Relaxed point defects in BaGd2O4 (Pnma)

Each is one defect in a periodic cell, named by the atoms that it adds and removes. Nearby atoms may have rearranged, and its site needn't be the most stable one. Unless it was free, the lattice is the bulk crystal's, which may come from another functional.

One interstitial O atom (Ba8Gd16O33), relaxed in r2SCAN with the lattice free:
57
Lattice="-0.0005 -7.0429 0 -10.5647 -0.0007 -0.009 -21.1399 -0.0015 -12.2824" pbc="T T T"
O -25.202 -6.173 -12.021
O -25.202 -2.637 -12.02
O -21.904 -6.169 -11.339
O -21.904 -2.64 -11.339
Gd -27.253 -6.168 -10.89
Gd -20.371 -4.404 -10.874
Gd -27.253 -2.642 -10.89
Gd -20.357 -0.882 -10.87
Ba -23.825 -4.405 -10.458
Ba -23.823 -0.883 -10.445
O -18.939 -6.158 -10.249
O -18.939 -2.65 -10.249
O -26.607 -4.405 -9.615
O -26.639 -0.883 -9.591
O -21.39 -4.404 -8.812
O -21.349 -0.883 -8.786
O -24.226 -6.181 -8.167
O -24.225 -2.627 -8.167
Ba -18.541 -4.404 -7.931
Ba -18.543 -0.883 -7.884
Gd -21.997 -6.157 -7.498
Gd -15.061 -4.403 -7.513
Gd -21.997 -2.653 -7.498
Gd -15.08 -0.882 -7.493
O -16.585 -6.129 -7.065
O -16.585 -2.68 -7.065
O -19.989 -6.12 -6.392
O -19.989 -2.69 -6.392
O -11.877 -4.403 -5.886
O -11.844 -0.882 -5.873
O -15.111 -4.404 -5.203
O -18.075 -0.884 -5.201
O -15.088 -0.882 -5.19
Gd -16.606 -6.13 -4.763
Gd -9.782 -4.403 -4.789
Gd -16.606 -2.68 -4.763
Gd -9.848 -0.882 -4.8
Ba -13.189 -6.161 -4.285
Ba -13.188 -2.646 -4.285
O -7.513 -4.404 -4.153
O -7.505 -0.882 -3.721
O -10.41 -6.169 -3.466
O -10.409 -2.638 -3.466
O -5.091 -6.153 -2.632
O -5.09 -2.654 -2.632
O -12.792 -4.404 -1.966
O -12.797 -0.883 -1.974
Ba -7.92 -6.134 -1.723
Ba -7.919 -2.673 -1.723
Gd -11.376 -6.17 -1.346
Gd -4.471 -4.403 -1.312
Gd -11.376 -2.639 -1.346
Gd -4.483 -0.882 -1.323
O -9.832 -4.403 -0.892
O -9.823 -0.882 -0.891
O -6.536 -4.403 -0.198
O -6.545 -0.881 -0.208
